Relaxed structures from a DFT study of CO on Te's site in free-standing monolayer 2H-MoTe2

They can include metastable forms and reference structures, such as a clean host or a free molecule. Learned potentials proposed many of the starting structures, and made any amorphous part.

A slab (CMo36OTe71, charge +2), relaxed in r2SCAN+rVV10:
109
Lattice="21.2375 0 0 -10.6187 18.3922 0 0 0 20" pbc="T T F"
Te 0.028 2.028 8.13
Te 7.081 2.049 8.243
Te 10.61 2.045 8.238
Te 14.133 2.04 8.223
Te 17.644 2.012 8.153
Te 3.544 2.059 8.244
Te 8.838 5.119 8.25
Te 12.368 5.118 8.227
Te 15.908 5.121 8.207
Te -1.769 5.173 8.153
Te -3.548 8.199 8.223
Te 10.604 8.183 8.248
Te 14.141 8.188 8.226
Te -5.315 11.247 8.238
Te -1.763 11.242 8.246
Te -7.083 14.302 8.243
Te -3.538 14.304 8.245
Te -8.859 17.36 8.245
Te -5.305 17.369 8.236
Te -1.768 17.37 8.245
Te 1.772 17.364 8.246
Te 1.778 5.058 8.283
Te 5.305 5.115 8.263
Te 0.015 8.181 8.251
Te 3.545 8.154 8.279
Te 7.075 8.177 8.268
Te 1.784 11.231 8.269
Te 5.318 11.235 8.28
Te 8.845 11.242 8.267
Te 12.375 11.246 8.25
Te 0.011 14.299 8.256
Te 3.555 14.298 8.269
Te 7.101 14.311 8.28
Te 10.611 14.307 8.263
Te 5.312 17.355 8.251
Te 8.898 17.39 8.283
Mo 19.407 3.101 9.936
Mo 3.528 0.008 10.023
Mo 7.074 0.006 10.038
Mo 10.622 0.005 10.039
Mo 14.164 0.009 10.035
Mo 17.715 0.036 10.022
Mo 8.846 3.071 10.041
Mo 12.384 3.076 10.026
Mo 15.931 3.067 9.996
Mo -3.538 6.128 9.996
Mo -0.022 6.099 10.022
Mo 10.614 6.137 10.04
Mo 14.148 6.137 10.015
Mo -1.774 9.188 10.035
Mo 12.382 9.198 10.04
Mo 15.917 9.195 10.026
Mo -3.541 12.257 10.039
Mo 14.153 12.262 10.041
Mo -5.317 15.329 10.038
Mo -1.769 15.327 10.042
Mo 0.076 0.072 10.065
Mo 1.747 2.964 10.065
Mo 5.318 3.069 10.054
Mo 3.53 6.098 10.08
Mo 7.073 6.13 10.062
Mo 1.775 9.178 10.065
Mo 5.311 9.184 10.074
Mo 8.847 9.198 10.062
Mo 0.003 12.253 10.053
Mo 3.548 12.258 10.07
Mo 7.091 12.267 10.074
Mo 10.616 12.268 10.062
Mo 1.779 15.329 10.053
Mo 5.328 15.332 10.065
Mo 12.39 15.318 10.054
Mo 8.873 15.353 10.08
C -0.429 2.292 10.937
O 0.481 1.766 11.575
Te 3.573 2.027 11.84
Te 7.097 2.039 11.844
Te 10.625 2.05 11.832
Te 14.163 2.061 11.816
Te 17.696 2.07 11.801
Te 1.729 5.039 11.836
Te -1.792 5.098 11.801
Te 8.857 5.109 11.846
Te 12.391 5.115 11.827
Te 15.921 5.114 11.797
Te -0.013 8.15 11.835
Te -3.552 8.163 11.816
Te 10.623 8.172 11.847
Te 14.155 8.17 11.827
Te -5.311 11.232 11.832
Te -1.775 11.23 11.839
Te 12.393 11.234 11.846
Te -7.066 14.293 11.845
Te -3.54 14.303 11.834
Te 0.001 14.305 11.844
Te -8.817 17.351 11.84
Te -5.315 17.374 11.832
Te -1.768 17.373 11.834
Te 1.776 17.381 11.839
Te 5.324 17.395 11.835
Te 8.89 17.442 11.837
Te 5.319 5.1 11.87
Te 3.536 8.157 11.87
Te 7.086 8.17 11.866
Te 1.768 11.232 11.858
Te 5.315 11.237 11.868
Te 8.856 11.237 11.866
Te 3.546 14.312 11.859
Te 7.093 14.318 11.869
Te 10.632 14.303 11.87

A slab (CMo36OTe71, charge +2), relaxed in r2SCAN+rVV10:
109
Lattice="21.2375 0 0 -10.6187 18.3922 0 0 0 20" pbc="T T F"
Te 0.106 2.104 7.963
Te 5.187 17.3 8.229
Te 17.719 2.022 8.34
Te 3.6 2.083 8.275
Te 7.109 2.062 8.348
Te -1.747 5.065 8.312
Te 1.835 5.141 8.276
Te 5.364 5.141 8.323
Te 0.01 8.174 8.321
Te 3.57 8.19 8.348
Te -8.875 17.411 8.312
Te -5.304 17.379 8.321
Te 8.84 17.399 8.34
Te 14.159 2.024 8.37
Te 10.626 2.054 8.363
Te 8.882 5.127 8.372
Te 12.408 5.108 8.387
Te 15.947 5.087 8.354
Te -3.536 8.143 8.373
Te 7.112 8.194 8.372
Te 10.638 8.185 8.385
Te 14.163 8.163 8.391
Te -5.327 11.229 8.384
Te -1.786 11.223 8.368
Te 1.762 11.227 8.357
Te 5.322 11.24 8.363
Te 12.382 11.249 8.391
Te 8.858 11.257 8.387
Te -7.104 14.324 8.373
Te -3.562 14.299 8.369
Te -0.028 14.288 8.354
Te 3.508 14.274 8.367
Te 7.063 14.315 8.37
Te 10.609 14.332 8.354
Te -1.784 17.369 8.357
Te 1.727 17.358 8.367
Mo 0.046 0.333 10.039
Mo -1.458 2.938 10.039
Mo 1.696 3.022 9.988
Mo 7.058 0.014 10.14
Mo 3.532 0.052 10.086
Mo 15.97 3.037 10.143
Mo 5.317 3.105 10.117
Mo 0.041 6.097 10.085
Mo 3.578 6.118 10.117
Mo 17.735 6.056 10.143
Mo 1.772 9.169 10.14
Mo 5.278 15.356 10.146
Mo 8.846 15.377 10.143
Mo 12.343 15.396 10.143
Mo 6.833 18.25 10.112
Mo 3.549 18.35 10.146
Mo 10.593 0.013 10.159
C 19.172 0.849 10.227
Mo 8.864 3.079 10.162
Mo 12.402 3.052 10.171
Mo 7.101 6.143 10.159
Mo 10.642 6.142 10.182
Mo 14.197 6.105 10.178
Mo -1.751 9.156 10.15
Mo 5.328 9.202 10.162
Mo 8.87 9.211 10.182
Mo 12.396 9.2 10.189
Mo 15.938 9.173 10.178
Mo -0.011 12.248 10.157
Mo 3.539 12.232 10.159
Mo -3.556 12.251 10.168
Mo 7.074 12.279 10.171
Mo 10.616 12.308 10.178
Mo 14.144 12.281 10.178
Mo -1.786 15.324 10.157
Mo 1.736 15.307 10.155
Mo -5.335 15.362 10.15
O 0.17 2.141 11.019
Te 14.188 2.013 11.941
Te 17.799 2.019 11.874
Te 3.472 2.094 11.866
Te 7.06 2.062 11.934
Te -1.652 4.976 11.886
Te 1.78 5.024 11.865
Te 5.322 5.116 11.943
Te -3.505 8.114 11.945
Te 0.02 8.114 11.928
Te 3.546 8.148 11.935
Te -1.775 11.21 11.949
Te 1.759 11.209 11.946
Te -3.568 14.315 11.948
Te 3.514 14.282 11.94
Te 7.067 14.346 11.94
Te -7.113 14.365 11.946
Te -5.351 17.418 11.929
Te -1.801 17.376 11.947
Te 1.737 17.359 11.94
Te -8.904 17.539 11.886
Te 8.877 17.47 11.874
Te 10.617 2.045 11.967
Te 8.861 5.116 11.967
Te 12.412 5.097 11.972
Te 15.985 5.068 11.963
Te 7.092 8.181 11.967
Te 10.631 8.181 11.987
Te 14.175 8.158 11.978
Te -5.317 11.235 11.968
Te 5.31 11.237 11.967
Te 8.851 11.266 11.972
Te 12.383 11.262 11.977
Te -0.027 14.289 11.958
Te 10.612 14.374 11.963
Te 5.216 17.316 12.037

A slab (CMo36OTe71, charge +2), relaxed in r2SCAN+rVV10:
109
Lattice="21.2375 0 0 -10.6187 18.3922 0 0 0 20" pbc="T T F"
Te -0.01 2.05 7.994
Te 3.563 2.042 8.13
Te -8.836 17.352 8.13
Te 7.096 2.05 8.229
Te 1.765 5.098 8.21
Te 5.316 5.115 8.229
Te 8.861 5.117 8.249
Te 15.93 5.109 8.244
Te 0.005 8.174 8.238
Te 12.388 11.226 8.249
Te -7.076 14.288 8.229
Te -3.527 14.292 8.234
Te 10.617 14.297 8.228
Te -5.296 17.363 8.218
Te -1.751 17.367 8.234
Te 5.312 17.367 8.238
Te 8.856 17.381 8.209
Te 10.628 2.048 8.256
Te 14.169 2.043 8.262
Te 17.732 2.065 8.287
Te -1.77 5.069 8.288
Te 12.394 5.112 8.266
Te -3.534 8.167 8.262
Te 3.545 8.164 8.255
Te 7.082 8.176 8.262
Te 10.618 8.175 8.257
Te 14.16 8.169 8.267
Te -5.308 11.231 8.256
Te -1.76 11.233 8.258
Te 1.781 11.231 8.259
Te 5.315 11.237 8.26
Te 8.85 11.237 8.262
Te 0.009 14.3 8.251
Te 3.553 14.3 8.259
Te 7.091 14.306 8.255
Te 1.781 17.366 8.258
Mo 3.481 0.034 9.949
Mo 0.078 0.118 9.901
Mo 1.707 2.939 9.902
Mo 7.089 0.002 10.019
Mo 10.623 -0.001 10.047
Mo 5.271 3.05 9.999
Mo 8.846 3.076 10.043
Mo 0.013 6.121 10.031
Mo 3.524 6.09 10.026
Mo 7.08 6.117 10.045
Mo 1.769 9.175 10.05
Mo -3.536 12.259 10.047
Mo 10.632 12.268 10.045
Mo 14.148 12.26 10.043
Mo -5.306 15.318 10.019
Mo -1.772 15.328 10.04
Mo 5.327 15.339 10.05
Mo -8.855 15.369 9.998
Mo 8.877 15.361 10.026
Mo 7.094 18.387 10.031
Mo -1.604 2.97 10.066
Mo 12.397 3.065 10.059
Mo 15.933 3.089 10.062
Mo 10.622 6.138 10.06
Mo 14.175 6.122 10.063
Mo 17.681 6.116 10.062
Mo -5.304 9.19 10.059
Mo -1.756 9.182 10.053
Mo 5.31 9.191 10.059
Mo 8.855 9.193 10.06
Mo 12.385 9.191 10.059
Mo 0.012 12.26 10.052
Mo 3.548 12.257 10.058
Mo 7.084 12.264 10.059
Mo 1.778 15.319 10.052
Mo 3.559 18.388 10.053
C 0.147 1.96 11.026
Te 3.456 2.036 11.779
Te 7.049 2.042 11.815
Te 10.611 2.043 11.845
Te 17.721 2.03 11.804
Te 1.73 4.967 11.777
Te -1.746 5.096 11.804
Te 5.293 5.078 11.822
Te 3.534 8.13 11.839
Te -5.312 11.247 11.845
Te -1.763 11.237 11.845
Te 1.776 11.225 11.848
Te -7.092 14.333 11.814
Te -3.545 14.313 11.836
Te -0.003 14.307 11.846
Te 3.556 14.307 11.848
Te 7.115 14.333 11.839
Te 10.638 14.335 11.822
Te -8.884 17.448 11.778
Te -5.356 17.398 11.773
Te -1.779 17.372 11.836
Te 1.776 17.367 11.845
Te 8.952 17.476 11.776
Te 14.162 2.037 11.853
Te 8.846 5.106 11.852
Te 12.39 5.108 11.856
Te 15.934 5.106 11.883
Te 0.012 8.149 11.853
Te -3.531 8.175 11.853
Te 7.078 8.162 11.851
Te 10.618 8.175 11.865
Te 14.161 8.174 11.856
Te 5.316 11.237 11.858
Te 8.86 11.248 11.851
Te 12.39 11.245 11.852
Te 5.338 17.373 11.852
O -0.512 2.339 12.006

A slab (CMo36OTe71, net moment 2 μB), relaxed in r2SCAN+rVV10:
109
Lattice="21.2375 0 0 -10.6187 18.3922 0 0 0 20" pbc="T T F"
Te 0 2.044 7.831
Te 3.53 2.048 8.016
Te 17.709 2.049 8.016
Te -1.768 5.098 8.016
Te 1.77 5.099 8.016
Te 5.307 5.107 8.042
Te 15.933 5.107 8.04
Te 0.001 8.174 8.038
Te 10.619 14.309 8.043
Te -8.858 17.376 8.017
Te -5.31 17.371 8.039
Te 5.312 17.37 8.04
Te 8.859 17.377 8.018
Te 7.071 2.046 8.058
Te 10.619 2.045 8.059
Te 14.167 2.046 8.057
Te 8.847 5.108 8.062
Te 12.391 5.108 8.061
Te -3.538 8.166 8.057
Te 3.539 8.166 8.059
Te 7.078 8.173 8.063
Te 10.619 8.174 8.059
Te 14.16 8.173 8.061
Te -5.311 11.239 8.06
Te -1.77 11.238 8.059
Te 1.772 11.237 8.06
Te 5.312 11.239 8.062
Te 8.85 11.242 8.064
Te 12.388 11.242 8.063
Te -7.086 14.311 8.059
Te -3.542 14.306 8.06
Te 0.001 14.305 8.057
Te 3.544 14.305 8.061
Te 7.087 14.311 8.061
Te -1.771 17.373 8.059
Te 1.773 17.373 8.06
Mo 3.521 0.01 9.814
Mo 7.064 0 9.847
Mo 14.175 0.001 9.847
Mo 17.717 0.01 9.815
Mo 0.001 0.127 9.758
Mo -1.661 3.003 9.756
Mo 1.662 3.003 9.756
Mo 5.279 3.073 9.836
Mo 15.959 3.074 9.835
Mo 0.001 6.112 9.814
Mo 3.532 6.099 9.836
Mo 17.706 6.1 9.835
Mo -1.761 9.183 9.846
Mo 1.763 9.183 9.847
Mo -5.317 15.34 9.847
Mo 5.317 15.34 9.849
Mo 12.366 15.349 9.837
Mo 8.873 15.35 9.838
Mo 10.619 0.004 9.853
Mo 8.844 3.064 9.854
Mo 12.394 3.064 9.853
Mo 7.067 6.123 9.852
Mo 10.619 6.133 9.856
Mo 14.172 6.124 9.851
Mo -5.306 9.193 9.853
Mo 5.307 9.192 9.855
Mo 8.852 9.195 9.857
Mo 12.387 9.194 9.856
Mo -7.081 12.266 9.855
Mo -3.542 12.26 9.853
Mo 0.001 12.261 9.852
Mo 3.544 12.26 9.855
Mo 7.082 12.266 9.856
Mo 10.619 12.276 9.854
Mo -1.77 15.327 9.852
Mo 1.771 15.327 9.853
C 0.001 2.043 10.963
Te 7.05 2.046 11.635
Te 10.619 2.045 11.648
Te 14.188 2.048 11.635
Te 3.445 2.051 11.597
Te 17.793 2.053 11.597
Te -1.729 5.024 11.597
Te 1.728 5.023 11.597
Te 5.29 5.097 11.646
Te 8.843 5.106 11.646
Te 12.396 5.107 11.645
Te 15.948 5.098 11.645
Te -3.527 8.147 11.634
Te 0 8.139 11.634
Te 3.528 8.147 11.636
Te 7.075 8.169 11.647
Te 14.164 8.169 11.646
Te -5.31 11.239 11.648
Te -1.769 11.23 11.642
Te 1.769 11.23 11.643
Te 8.851 11.245 11.649
Te 12.388 11.245 11.647
Te -7.096 14.329 11.637
Te -3.547 14.31 11.642
Te 0 14.305 11.647
Te 3.548 14.311 11.644
Te 7.098 14.33 11.637
Te 10.619 14.328 11.648
Te -8.904 17.45 11.598
Te -5.341 17.389 11.634
Te -1.778 17.375 11.642
Te 1.779 17.375 11.642
Te 5.342 17.389 11.635
Te 8.905 17.45 11.598
Te 10.62 8.173 11.653
Te 5.311 11.239 11.65
O -0.001 2.048 12.169

A slab (CMo36OTe71), relaxed in r2SCAN+rVV10:
109
Lattice="21.2375 0 0 -10.6187 18.3922 0 0 0 20" pbc="T T F"
Te 0 2.057 7.806
Te -1.777 5.096 7.97
Te 1.777 5.095 7.97
Te 5.307 5.109 8.045
Te 15.932 5.109 8.046
Te 0 8.173 8.031
Te -1.772 11.243 8.049
Te 1.773 11.243 8.049
Te 10.619 14.3 8.019
Te -8.835 17.372 7.982
Te -5.306 17.38 8.034
Te 5.307 17.38 8.035
Te 8.836 17.372 7.982
Te 7.075 2.047 8.055
Te 10.62 2.048 8.072
Te 14.164 2.047 8.056
Te 3.497 2.074 8.06
Te 17.741 2.074 8.06
Te 8.846 5.107 8.076
Te 12.392 5.107 8.077
Te -3.544 8.161 8.052
Te 3.545 8.161 8.052
Te 7.082 8.172 8.062
Te 10.619 8.17 8.066
Te 14.156 8.172 8.062
Te -5.309 11.237 8.057
Te 5.31 11.237 8.057
Te 8.849 11.236 8.059
Te 12.39 11.236 8.058
Te -7.079 14.31 8.052
Te -3.54 14.309 8.056
Te 0.001 14.31 8.058
Te 3.541 14.309 8.056
Te 7.08 14.31 8.053
Te -1.772 17.378 8.069
Te 1.773 17.378 8.07
Mo 0.001 0.113 9.724
Mo -1.568 3.104 9.754
Mo 1.568 3.103 9.754
Mo 5.301 3.08 9.836
Mo 15.938 3.08 9.837
Mo -3.504 6.091 9.831
Mo 0 6.07 9.778
Mo 3.505 6.091 9.83
Mo -1.77 9.186 9.832
Mo 1.771 9.186 9.832
Mo -7.08 12.265 9.847
Mo -3.541 12.261 9.848
Mo 0 12.259 9.845
Mo 3.542 12.262 9.849
Mo 7.081 12.264 9.848
Mo 10.619 12.276 9.842
Mo -5.312 15.346 9.841
Mo 5.313 15.347 9.842
Mo 8.882 15.352 9.815
Mo 12.357 15.351 9.815
Mo -7.108 18.38 9.807
Mo 7.11 18.381 9.808
Mo 7.058 0.01 9.852
Mo 10.619 0.007 9.863
Mo 14.18 0.01 9.853
Mo 8.839 3.059 9.865
Mo 12.399 3.059 9.865
Mo 7.062 6.132 9.858
Mo 10.619 6.134 9.866
Mo 14.177 6.132 9.858
Mo 5.309 9.189 9.851
Mo 8.851 9.195 9.859
Mo 12.388 9.195 9.859
Mo 15.929 9.189 9.851
Mo -1.772 15.326 9.854
Mo 1.773 15.326 9.854
C 0.002 1.783 11.007
Te 3.41 2.076 11.547
Te 17.829 2.076 11.548
Te -1.699 5.045 11.627
Te 1.7 5.045 11.626
Te 5.278 5.1 11.643
Te 15.96 5.1 11.644
Te -3.522 8.145 11.626
Te 0 8.122 11.596
Te 3.522 8.144 11.626
Te -5.31 11.24 11.643
Te -1.768 11.227 11.634
Te 1.769 11.227 11.634
Te 5.31 11.24 11.643
Te 8.852 11.252 11.643
Te 12.386 11.252 11.643
Te -7.103 14.336 11.619
Te -3.551 14.311 11.641
Te 0 14.301 11.645
Te 3.552 14.311 11.642
Te 7.105 14.336 11.619
Te 10.62 14.33 11.631
Te -8.916 17.44 11.581
Te -5.349 17.392 11.635
Te -1.783 17.375 11.645
Te 1.784 17.375 11.645
Te 5.351 17.393 11.635
Te 8.918 17.44 11.582
Te 7.045 2.047 11.652
Te 10.619 2.046 11.66
Te 14.193 2.047 11.653
Te 8.837 5.108 11.653
Te 12.401 5.109 11.653
Te 7.073 8.174 11.652
Te 10.619 8.178 11.659
Te 14.166 8.175 11.653
O 0.004 1.967 12.194

A slab (CMo36OTe71), relaxed in r2SCAN+rVV10:
109
Lattice="21.2375 0 0 -10.6187 18.3922 0 0 0 20" pbc="T T F"
Te -0.01 2.049 8.026
Te 3.565 2.029 8.193
Te 1.765 5.113 8.223
Te -8.823 17.356 8.192
Te -5.28 17.354 8.235
Te 8.843 17.374 8.224
Te 7.092 2.039 8.264
Te 10.626 2.041 8.282
Te 14.164 2.037 8.286
Te 17.732 2.059 8.312
Te -1.766 5.074 8.31
Te 5.311 5.11 8.256
Te 8.853 5.108 8.283
Te 12.395 5.108 8.292
Te 15.936 5.104 8.272
Te -3.531 8.174 8.285
Te 0.007 8.181 8.263
Te 3.544 8.167 8.285
Te 7.082 8.174 8.288
Te 10.621 8.174 8.286
Te 14.163 8.17 8.291
Te -5.303 11.236 8.281
Te -1.758 11.235 8.289
Te 1.783 11.236 8.287
Te 5.319 11.235 8.29
Te 8.851 11.239 8.288
Te 12.392 11.238 8.283
Te -7.068 14.298 8.264
Te -3.523 14.295 8.275
Te 0.015 14.298 8.281
Te 3.551 14.297 8.288
Te 7.088 14.306 8.286
Te 10.62 14.304 8.257
Te -1.752 17.362 8.276
Te 1.781 17.364 8.29
Te 5.308 17.362 8.264
Mo 0.03 0.106 9.93
Mo 1.693 2.987 9.929
Mo 5.294 3.06 10.031
Mo 0.016 6.132 10.049
Mo 3.526 6.092 10.05
Mo -8.851 15.344 10.031
Mo -7.067 18.386 9.998
Mo 7.088 18.379 10.05
Mo 10.626 -0.001 10.077
Mo -1.611 2.977 10.084
Mo 8.85 3.06 10.071
Mo 12.394 3.059 10.081
Mo 15.926 3.076 10.08
Mo 7.073 6.121 10.071
Mo 10.62 6.131 10.081
Mo 14.177 6.121 10.083
Mo 17.688 6.128 10.079
Mo -5.301 9.196 10.08
Mo -1.753 9.182 10.077
Mo 1.768 9.184 10.075
Mo 5.311 9.189 10.083
Mo 8.854 9.194 10.083
Mo 12.389 9.195 10.081
Mo -7.073 12.264 10.071
Mo -3.535 12.256 10.076
Mo 0.013 12.259 10.081
Mo 3.553 12.255 10.084
Mo 7.087 12.264 10.083
Mo 10.624 12.273 10.071
Mo -5.3 15.331 10.053
Mo -1.757 15.32 10.073
Mo 1.779 15.318 10.081
Mo 5.319 15.336 10.076
Mo 8.877 15.359 10.051
Mo -3.539 18.384 10.054
Mo 3.561 18.386 10.079
C 0.172 1.944 10.994
Te 3.455 2.034 11.783
Te 7.05 2.038 11.845
Te 17.729 2.03 11.816
Te 1.731 4.985 11.808
Te -1.742 5.093 11.815
Te 5.29 5.08 11.85
Te -7.088 14.334 11.844
Te -8.882 17.449 11.783
Te -5.33 17.383 11.835
Te 8.938 17.468 11.809
Te 10.615 2.04 11.872
Te 14.163 2.035 11.875
Te 8.842 5.101 11.868
Te 12.393 5.106 11.872
Te 15.941 5.102 11.891
Te 3.532 8.13 11.858
Te -3.529 8.176 11.873
Te 0.013 8.151 11.872
Te 7.079 8.162 11.873
Te 10.622 8.173 11.88
Te 14.164 8.173 11.872
Te -5.308 11.245 11.871
Te -1.761 11.233 11.869
Te 1.78 11.227 11.873
Te 5.321 11.234 11.88
Te 8.86 11.247 11.873
Te 12.393 11.25 11.868
Te -3.541 14.31 11.861
Te 0.007 14.301 11.876
Te 3.556 14.303 11.874
Te 7.114 14.335 11.858
Te 10.635 14.337 11.85
Te -1.774 17.37 11.861
Te 1.78 17.367 11.869
Te 5.338 17.372 11.874
O -0.516 2.343 11.974

A slab (CMo36OTe71, charge +1, net moment 1 μB), relaxed in r2SCAN+rVV10:
109
Lattice="21.2375 0 0 -10.6187 18.3922 0 0 0 20" pbc="T T F"
Te -0.01 2.05 8.004
Te 3.559 2.041 8.142
Te -8.836 17.356 8.142
Te 7.089 2.05 8.229
Te 1.765 5.105 8.208
Te 5.312 5.115 8.225
Te 15.93 5.109 8.245
Te 0.003 8.177 8.236
Te -7.079 14.294 8.229
Te -3.53 14.295 8.238
Te 0.009 14.3 8.249
Te 10.616 14.3 8.225
Te -5.295 17.363 8.209
Te -1.756 17.368 8.238
Te 5.31 17.367 8.236
Te 8.851 17.378 8.208
Te 10.625 2.048 8.252
Te 14.165 2.045 8.263
Te 17.73 2.067 8.288
Te -1.773 5.071 8.287
Te 8.854 5.116 8.251
Te 12.392 5.114 8.266
Te -3.537 8.169 8.263
Te 3.542 8.168 8.254
Te 7.08 8.177 8.259
Te 10.617 8.176 8.256
Te 14.157 8.17 8.266
Te -5.309 11.233 8.252
Te -1.764 11.233 8.257
Te 1.779 11.234 8.258
Te 5.315 11.237 8.258
Te 8.848 11.238 8.259
Te 12.386 11.233 8.25
Te 3.549 14.301 8.258
Te 7.087 14.307 8.253
Te 1.779 17.37 8.257
Mo 0.062 0.109 9.906
Mo 1.707 2.958 9.906
Mo 3.505 0.02 9.955
Mo 7.077 0.004 10.017
Mo 10.621 0.003 10.044
Mo 5.277 3.059 10
Mo 8.845 3.07 10.04
Mo 0.008 6.126 10.027
Mo 3.529 6.094 10.024
Mo 7.072 6.122 10.042
Mo 1.766 9.179 10.047
Mo -3.541 12.259 10.044
Mo 0.006 12.26 10.049
Mo 10.624 12.273 10.042
Mo 14.153 12.263 10.04
Mo -5.313 15.328 10.017
Mo -1.768 15.326 10.037
Mo 1.775 15.323 10.049
Mo 5.323 15.34 10.046
Mo -8.86 15.359 10
Mo 8.876 15.355 10.023
Mo 7.088 18.389 10.027
Mo -1.611 2.975 10.068
Mo 12.39 3.066 10.055
Mo 15.929 3.088 10.06
Mo 10.617 6.137 10.056
Mo 14.174 6.122 10.062
Mo 17.679 6.119 10.06
Mo -5.309 9.195 10.055
Mo -1.756 9.182 10.051
Mo 5.308 9.191 10.054
Mo 8.853 9.194 10.056
Mo 12.383 9.195 10.056
Mo 3.55 12.256 10.054
Mo 7.083 12.266 10.054
Mo 3.56 18.389 10.05
C 0.145 1.958 11.012
Te 3.457 2.035 11.77
Te 7.047 2.043 11.812
Te 10.609 2.044 11.842
Te 14.157 2.038 11.848
Te 17.718 2.03 11.801
Te 1.734 4.983 11.774
Te -1.747 5.1 11.802
Te 5.292 5.082 11.823
Te 8.84 5.105 11.844
Te 3.532 8.134 11.833
Te -3.535 8.179 11.848
Te 0.011 8.152 11.848
Te 7.076 8.164 11.846
Te -5.314 11.249 11.842
Te -1.767 11.237 11.84
Te 1.775 11.229 11.842
Te 8.856 11.249 11.845
Te 12.388 11.25 11.843
Te -7.094 14.334 11.811
Te -3.549 14.315 11.828
Te -0.002 14.307 11.842
Te 3.552 14.307 11.842
Te 7.111 14.333 11.833
Te 10.634 14.335 11.823
Te -8.882 17.447 11.77
Te -5.35 17.394 11.783
Te -1.783 17.374 11.828
Te 1.774 17.37 11.84
Te 5.335 17.373 11.848
Te 8.94 17.465 11.774
Te 12.387 5.11 11.851
Te 15.932 5.107 11.879
Te 10.617 8.176 11.857
Te 14.157 8.177 11.851
Te 5.316 11.236 11.852
O -0.507 2.337 11.996

A slab (CMo36OTe71, charge +1, net moment 1 μB), relaxed in r2SCAN+rVV10:
109
Lattice="21.2375 0 0 -10.6187 18.3922 0 0 0 20" pbc="T T F"
Te 0.01 2.048 8.005
Te 17.679 2.039 8.142
Te 8.837 17.356 8.144
Te 14.149 2.049 8.229
Te -1.763 5.103 8.208
Te 5.31 5.108 8.243
Te 15.927 5.113 8.225
Te -0.002 8.175 8.235
Te -0.007 14.3 8.249
Te 3.532 14.295 8.239
Te 7.081 14.294 8.23
Te 10.623 14.301 8.227
Te -8.85 17.378 8.208
Te -5.309 17.367 8.235
Te 1.758 17.368 8.238
Te 5.296 17.362 8.21
Te 7.074 2.044 8.262
Te 10.615 2.047 8.251
Te 3.509 2.066 8.286
Te 1.775 5.069 8.286
Te 8.847 5.113 8.264
Te 12.385 5.115 8.25
Te -3.54 8.166 8.253
Te 3.538 8.169 8.262
Te 7.083 8.17 8.265
Te 10.622 8.176 8.256
Te 14.159 8.176 8.259
Te -5.314 11.236 8.258
Te -1.777 11.233 8.257
Te 1.766 11.233 8.257
Te 5.311 11.233 8.252
Te 8.854 11.233 8.251
Te 12.391 11.239 8.259
Te -7.086 14.307 8.254
Te -3.548 14.301 8.257
Te -1.777 17.369 8.256
Mo -0.061 0.109 9.907
Mo -1.706 2.956 9.907
Mo 10.618 0.003 10.044
Mo 14.161 0.003 10.018
Mo 17.734 0.02 9.956
Mo 12.394 3.07 10.04
Mo 15.962 3.057 10
Mo -0.006 6.124 10.026
Mo 14.167 6.121 10.042
Mo 17.71 6.093 10.023
Mo -1.764 9.178 10.046
Mo 1.758 9.181 10.049
Mo -0.004 12.259 10.048
Mo 3.542 12.258 10.044
Mo 7.086 12.263 10.041
Mo 10.616 12.273 10.043
Mo -5.321 15.339 10.046
Mo -1.773 15.323 10.048
Mo 1.769 15.326 10.037
Mo 5.315 15.327 10.019
Mo 8.86 15.36 10.002
Mo 12.363 15.356 10.024
Mo -7.087 18.389 10.027
Mo -3.558 18.388 10.049
Mo 1.613 2.974 10.067
Mo 5.309 3.088 10.059
Mo 8.849 3.066 10.054
Mo 3.56 6.118 10.059
Mo 7.065 6.122 10.06
Mo 10.622 6.136 10.055
Mo -5.305 9.19 10.054
Mo 5.311 9.194 10.054
Mo 8.856 9.195 10.055
Mo 12.387 9.194 10.056
Mo -7.082 12.266 10.054
Mo -3.548 12.256 10.053
C -0.146 1.963 11.013
Te 3.522 2.03 11.801
Te 7.082 2.038 11.846
Te 10.629 2.043 11.842
Te 14.191 2.043 11.812
Te 17.781 2.034 11.772
Te -1.732 4.982 11.774
Te 1.749 5.099 11.801
Te 8.852 5.109 11.849
Te 12.399 5.105 11.843
Te 15.947 5.081 11.823
Te -3.53 8.133 11.832
Te -0.009 8.151 11.847
Te 3.536 8.178 11.846
Te 7.082 8.176 11.85
Te 14.164 8.164 11.845
Te -1.773 11.228 11.841
Te 1.768 11.236 11.84
Te 5.315 11.248 11.842
Te 8.852 11.25 11.844
Te 12.383 11.248 11.846
Te -7.109 14.333 11.833
Te -3.55 14.306 11.842
Te 0.003 14.306 11.841
Te 3.55 14.314 11.828
Te 7.096 14.334 11.813
Te 10.605 14.335 11.824
Te -5.333 17.373 11.847
Te -1.773 17.37 11.839
Te 1.783 17.374 11.828
Te 5.35 17.394 11.785
Te 8.884 17.447 11.772
Te -8.938 17.466 11.775
Te 5.307 5.107 11.878
Te 10.623 8.176 11.857
Te -5.314 11.236 11.851
O 0.51 2.338 11.995
